Relaxed point defects in HfScCuAl3 (P-3m1)

Each is one defect in a periodic cell, named by the atoms that it adds and removes. Nearby atoms may have rearranged, and its site needn't be the most stable one. Unless it was free, the lattice is the bulk crystal's, which may come from another functional.

One Sc vacancy (Al48Cu16Hf16Sc15, net moment 1.7 μB), relaxed in r2SCAN:
95
Lattice="5.2919 -9.1659 0 -10.5839 0 0 0 0 -16.5202" pbc="T T T"
Cu -2.641 -4.58 -16.513
Cu 2.641 -4.58 -16.513
Cu 0 -0.006 -16.513
Hf 0 -6.113 -15.967
Hf -7.936 -1.526 -15.967
Hf -2.648 -1.526 -15.967
Hf -5.292 -6.111 -15.846
Al -3.95 -8.414 -14.496
Al -1.34 -8.392 -14.497
Al 1.34 -8.392 -14.497
Al 3.95 -8.414 -14.496
Al -2.626 -6.12 -14.496
Al 2.626 -6.12 -14.496
Al -6.616 -3.797 -14.496
Al -3.968 -3.797 -14.496
Al -1.306 -3.809 -14.515
Al 1.306 -3.809 -14.515
Al -5.292 -1.547 -14.497
Al 0 -1.548 -14.515
Sc 0 -6.115 -12.956
Sc -7.934 -1.525 -12.956
Sc -2.65 -1.525 -12.956
Cu -2.574 -4.541 -12.392
Cu 2.574 -4.541 -12.392
Cu 0 -0.083 -12.392
Cu -5.292 0 -12.398
Sc -2.73 -7.59 -11.874
Sc 2.73 -7.59 -11.874
Sc -5.292 -3.152 -11.874
Sc 0 -3.055 -11.842
Al -5.292 -7.624 -10.256
Al 0 -7.625 -10.3
Al -6.603 -5.354 -10.256
Al -3.981 -5.354 -10.256
Al -1.315 -5.361 -10.287
Al 1.315 -5.361 -10.287
Al -7.929 -3.041 -10.287
Al -2.655 -3.041 -10.287
Al -9.245 -0.763 -10.287
Al -6.626 -0.77 -10.3
Al -3.958 -0.77 -10.3
Al -1.339 -0.763 -10.287
Hf -2.656 -7.632 -8.834
Hf 2.656 -7.632 -8.834
Hf -5.292 -3.067 -8.834
Hf 0 -3.055 -8.829
Cu -2.636 -4.577 -8.256
Cu 2.636 -4.577 -8.256
Cu -5.292 0 -8.281
Cu 0 -0.012 -8.256
Hf -5.292 -6.111 -7.68
Hf 0 -6.109 -7.712
Hf -7.939 -1.528 -7.712
Hf -2.645 -1.528 -7.712
Al -1.335 -8.395 -6.254
Al 1.335 -8.395 -6.254
Al -5.292 -1.542 -6.254
Al -3.955 -8.395 -6.244
Al 3.955 -8.395 -6.244
Al -2.645 -6.126 -6.244
Al 2.645 -6.126 -6.244
Al -6.602 -3.81 -6.244
Al -3.982 -3.81 -6.244
Al -1.31 -3.811 -6.239
Al 1.31 -3.811 -6.239
Al 0 -1.543 -6.239
Sc -5.292 -6.111 -4.676
Sc 0 -6.116 -4.689
Sc -7.933 -1.525 -4.689
Sc -2.651 -1.525 -4.689
Cu -5.292 -9.159 -4.123
Cu -7.932 -4.586 -4.123
Cu -2.652 -4.586 -4.123
Cu -5.292 0 -4.131
Sc -2.653 -7.634 -3.568
Sc 2.653 -7.634 -3.568
Sc -5.292 -3.063 -3.568
Sc 0 -3.055 -3.576
Al -5.292 -7.618 -1.984
Al 0 -7.622 -2.018
Al -6.597 -5.357 -1.984
Al -3.987 -5.357 -1.984
Al -1.313 -5.356 -2.017
Al 1.313 -5.356 -2.017
Al -7.935 -3.042 -2.017
Al -2.649 -3.042 -2.017
Al -9.248 -0.768 -2.017
Al -6.629 -0.772 -2.018
Al -3.955 -0.772 -2.018
Al -1.336 -0.768 -2.017
Hf 0 -3.055 -0.567
Hf -2.659 -7.63 -0.539
Hf 2.659 -7.63 -0.539
Hf -5.292 -3.071 -0.539
Cu -5.292 0 -0.007

One Hf vacancy (Al48Cu16Hf15Sc16, net moment 0.5 μB), relaxed in r2SCAN:
95
Lattice="5.2919 -9.1659 0 -10.5839 0 0 0 0 -16.5202" pbc="T T T"
Cu -2.618 -4.567 -16.517
Cu 2.618 -4.567 -16.517
Cu -5.292 0 -16.511
Cu 0 -0.032 -16.517
Hf 0 -6.113 -15.949
Hf -7.936 -1.527 -15.949
Hf -2.648 -1.527 -15.949
Al -3.935 -8.425 -14.499
Al -1.334 -8.396 -14.495
Al 1.334 -8.396 -14.495
Al 3.935 -8.425 -14.499
Al -2.609 -6.128 -14.499
Al 2.609 -6.128 -14.499
Al -6.618 -3.779 -14.499
Al -3.966 -3.779 -14.499
Al -1.308 -3.81 -14.499
Al 1.308 -3.81 -14.499
Al -5.292 -1.54 -14.495
Al 0 -1.545 -14.499
Sc -5.292 -6.111 -13.104
Sc 0 -6.107 -12.938
Sc -7.941 -1.53 -12.938
Sc -2.643 -1.53 -12.938
Cu -5.292 -9.141 -12.406
Cu -7.916 -4.596 -12.406
Cu -2.668 -4.596 -12.406
Cu -5.292 0 -12.373
Sc -2.66 -7.63 -11.861
Sc 2.66 -7.63 -11.861
Sc -5.292 -3.071 -11.861
Sc 0 -3.055 -11.841
Al -5.292 -7.619 -10.296
Al 0 -7.623 -10.278
Al -6.598 -5.357 -10.296
Al -3.986 -5.357 -10.296
Al -1.313 -5.356 -10.284
Al 1.313 -5.356 -10.284
Al -7.935 -3.042 -10.284
Al -2.649 -3.042 -10.284
Al -9.248 -0.768 -10.284
Al -6.628 -0.772 -10.278
Al -3.955 -0.772 -10.278
Al -1.336 -0.768 -10.284
Hf -2.649 -7.636 -8.823
Hf 2.649 -7.636 -8.823
Hf -5.292 -3.059 -8.823
Hf 0 -3.055 -8.822
Cu -2.647 -4.583 -8.268
Cu 2.647 -4.583 -8.268
Cu -5.292 0 -8.258
Cu 0 0.001 -8.268
Hf -5.292 -6.111 -7.707
Hf 0 -6.116 -7.703
Hf -7.934 -1.525 -7.703
Hf -2.65 -1.525 -7.703
Al -3.956 -8.395 -6.244
Al -1.336 -8.394 -6.235
Al 1.336 -8.394 -6.235
Al 3.956 -8.395 -6.244
Al -2.646 -6.125 -6.244
Al 2.646 -6.125 -6.244
Al -6.602 -3.812 -6.244
Al -3.982 -3.812 -6.244
Al -1.311 -3.812 -6.244
Al 1.311 -3.812 -6.244
Al -5.292 -1.543 -6.235
Al 0 -1.542 -6.244
Sc -5.292 -6.111 -4.692
Sc 0 -6.107 -4.68
Sc -7.941 -1.529 -4.68
Sc -2.643 -1.529 -4.68
Cu -2.638 -4.578 -4.134
Cu 2.638 -4.578 -4.134
Cu -5.292 0 -4.112
Cu 0 -0.009 -4.134
Sc 0 -3.055 -3.564
Sc -2.654 -7.633 -3.55
Sc 2.654 -7.633 -3.55
Sc -5.292 -3.065 -3.55
Al -5.292 -7.632 -2.046
Al 0 -7.623 -1.999
Al -6.609 -5.35 -2.046
Al -3.975 -5.35 -2.046
Al -1.31 -5.355 -2.005
Al 1.31 -5.355 -2.005
Al -7.937 -3.04 -2.005
Al -2.647 -3.04 -2.005
Al -9.248 -0.771 -2.005
Al -6.628 -0.771 -1.999
Al -3.956 -0.771 -1.999
Al -1.336 -0.771 -2.005
Hf 0 -3.055 -0.554
Hf -2.684 -7.616 -0.527
Hf 2.684 -7.616 -0.527
Hf -5.292 -3.099 -0.527

One Cu vacancy (Al48Cu15Hf16Sc16, net moment 0.5 μB), relaxed in r2SCAN:
95
Lattice="5.2919 -9.1659 0 -10.5839 0 0 0 0 -16.5202" pbc="T T T"
Hf -5.292 -6.121 -15.957
Hf 0 -6.111 -15.963
Hf -7.947 -1.523 -15.957
Hf -2.637 -1.523 -15.957
Al -3.958 -8.396 -14.519
Al -1.34 -8.397 -14.503
Al 1.34 -8.397 -14.503
Al 3.958 -8.396 -14.519
Al -2.65 -6.128 -14.503
Al 2.65 -6.128 -14.503
Al -6.603 -3.812 -14.508
Al -3.981 -3.812 -14.508
Al -1.31 -3.807 -14.503
Al 1.31 -3.807 -14.503
Al -5.292 -1.541 -14.508
Al 0 -1.541 -14.519
Sc 0 -6.111 -12.952
Sc -5.292 -6.084 -12.946
Sc -7.914 -1.541 -12.946
Sc -2.669 -1.541 -12.946
Cu -2.646 -4.583 -12.39
Cu 2.646 -4.583 -12.39
Cu -5.292 0 -12.39
Sc -2.623 -7.625 -11.835
Sc 2.623 -7.625 -11.835
Sc -5.292 -3.055 -11.828
Sc 0 -3.082 -11.835
Al -5.292 -7.625 -10.261
Al 0 -7.624 -10.272
Al -6.602 -5.359 -10.277
Al -3.982 -5.359 -10.277
Al -1.311 -5.354 -10.272
Al 1.311 -5.354 -10.272
Al -7.942 -3.038 -10.277
Al -2.642 -3.038 -10.277
Al -9.25 -0.77 -10.261
Al -6.632 -0.769 -10.277
Al -3.952 -0.769 -10.277
Al -1.334 -0.77 -10.261
Hf -2.655 -7.643 -8.823
Hf 2.655 -7.643 -8.823
Hf -5.292 -3.055 -8.818
Hf 0 -3.045 -8.823
Cu -7.934 -4.581 -8.257
Cu -2.649 -4.581 -8.257
Cu -5.292 -0.004 -8.257
Cu 0 0 -8.244
Hf -5.292 -6.111 -7.697
Hf 0 -6.111 -7.702
Hf -7.938 -1.528 -7.697
Hf -2.646 -1.528 -7.697
Al -3.956 -8.394 -6.239
Al -1.336 -8.395 -6.244
Al 1.336 -8.395 -6.244
Al 3.956 -8.394 -6.239
Al -2.646 -6.125 -6.244
Al 2.646 -6.125 -6.244
Al -6.602 -3.811 -6.239
Al -3.982 -3.811 -6.239
Al -1.31 -3.812 -6.244
Al 1.31 -3.812 -6.244
Al -5.292 -1.543 -6.239
Al 0 -1.543 -6.239
Sc -5.292 -6.111 -4.687
Sc 0 -6.111 -4.689
Sc -7.939 -1.527 -4.687
Sc -2.645 -1.527 -4.687
Cu -2.646 -4.583 -4.13
Cu 2.646 -4.583 -4.13
Cu -5.292 0 -4.13
Cu 0 0 -4.13
Sc -2.647 -7.639 -3.573
Sc 2.647 -7.639 -3.573
Sc -5.292 -3.055 -3.572
Sc 0 -3.055 -3.573
Al -5.292 -7.623 -2.021
Al 0 -7.623 -2.021
Al -6.602 -5.354 -2.016
Al -3.982 -5.354 -2.016
Al -1.31 -5.354 -2.021
Al 1.31 -5.354 -2.021
Al -7.938 -3.041 -2.016
Al -2.646 -3.041 -2.016
Al -9.248 -0.772 -2.021
Al -6.628 -0.771 -2.016
Al -3.956 -0.771 -2.016
Al -1.336 -0.772 -2.021
Hf -2.646 -7.638 -0.563
Hf 2.646 -7.638 -0.563
Hf -5.292 -3.055 -0.558
Hf 0 -3.055 -0.563
Cu 0 -9.162 -0.003
Cu -2.643 -4.585 -0.003
Cu 2.643 -4.585 -0.003
Cu 0 0 -0.016

One Al vacancy (Al47Cu16Hf16Sc16, net moment 0.7 μB), relaxed in r2SCAN:
95
Lattice="5.2919 -9.1659 0 -10.5839 0 0 0 0 -16.5202" pbc="T T T"
Cu 5.285 -9.158 -16.517
Cu -2.656 -4.581 -16.517
Hf -5.291 -6.111 -15.962
Hf 0.017 -6.07 -15.975
Hf -7.964 -1.562 -15.975
Hf -2.664 -1.518 -15.95
Al -3.879 -8.422 -14.509
Al 1.235 -8.367 -14.497
Al 3.948 -8.393 -14.501
Al -2.584 -6.178 -14.509
Al 2.65 -6.128 -14.503
Al -6.598 -3.814 -14.503
Al -3.987 -3.805 -14.501
Al -1.321 -3.804 -14.506
Al 1.305 -3.809 -14.51
Al -5.366 -1.469 -14.497
Al -0.012 -1.537 -14.506
Sc -5.277 -6.119 -12.954
Sc 0.026 -6.054 -12.94
Sc -7.974 -1.578 -12.94
Sc -2.649 -1.526 -12.949
Cu -2.637 -4.596 -12.396
Cu 2.641 -4.58 -12.388
Cu -10.568 -0.001 -12.396
Cu -5.208 -0.048 -12.338
Sc -2.609 -7.66 -11.868
Sc 2.623 -7.651 -11.847
Sc -5.293 -3.029 -11.847
Sc -0.013 -3.048 -11.828
Al -5.287 -7.625 -10.288
Al 0.003 -7.628 -10.283
Al -6.597 -5.357 -10.286
Al -3.978 -5.358 -10.288
Al -1.306 -5.358 -10.28
Al 1.313 -5.355 -10.272
Al -7.935 -3.043 -10.272
Al -2.638 -3.045 -10.273
Al -9.243 -0.773 -10.28
Al -6.622 -0.771 -10.283
Al -1.328 -0.776 -10.273
Al -3.943 -0.779 -10.249
Hf -2.646 -7.638 -8.825
Hf 2.65 -7.642 -8.821
Hf -5.287 -3.057 -8.821
Hf 0.005 -3.058 -8.815
Cu -5.287 -9.165 -8.263
Cu -0.003 -9.164 -8.255
Cu -7.933 -4.586 -8.261
Cu -2.645 -4.588 -8.263
Hf -5.291 -6.111 -7.707
Hf 0 -6.115 -7.704
Hf -7.934 -1.525 -7.704
Hf -2.645 -1.528 -7.699
Al -3.956 -8.393 -6.245
Al -1.337 -8.394 -6.241
Al 1.337 -8.395 -6.241
Al 3.957 -8.394 -6.243
Al -2.647 -6.126 -6.245
Al 2.647 -6.127 -6.244
Al -6.6 -3.811 -6.244
Al -3.982 -3.813 -6.243
Al -1.309 -3.814 -6.244
Al 1.311 -3.812 -6.244
Al -5.291 -1.543 -6.241
Al 0.002 -1.542 -6.244
Sc -5.292 -6.11 -4.684
Sc -0.003 -6.112 -4.685
Sc -7.938 -1.525 -4.685
Sc -2.648 -1.526 -4.681
Cu -0.005 -9.163 -4.129
Cu 5.289 -9.163 -4.129
Cu -7.936 -4.584 -4.132
Cu -2.649 -4.582 -4.129
Sc -2.652 -7.635 -3.563
Sc 2.642 -7.638 -3.571
Sc -5.294 -3.052 -3.571
Sc -0.003 -3.054 -3.58
Al -5.294 -7.622 -2.011
Al -0.006 -7.62 -2.014
Al -6.603 -5.354 -2.014
Al -3.984 -5.353 -2.011
Al -1.315 -5.351 -2.019
Al 1.305 -5.351 -2.026
Al -7.943 -3.038 -2.026
Al -2.654 -3.035 -2.013
Al -9.253 -0.769 -2.019
Al -6.634 -0.768 -2.014
Al -3.963 -0.767 -2.013
Al -1.345 -0.767 -2.013
Hf 2.628 -7.636 -0.552
Hf -5.303 -3.04 -0.552
Hf -0.011 -3.049 -0.566
Hf -2.638 -7.643 -0.54
Cu -0.022 -9.153 -0.001
Cu 2.64 -4.58 -0.004
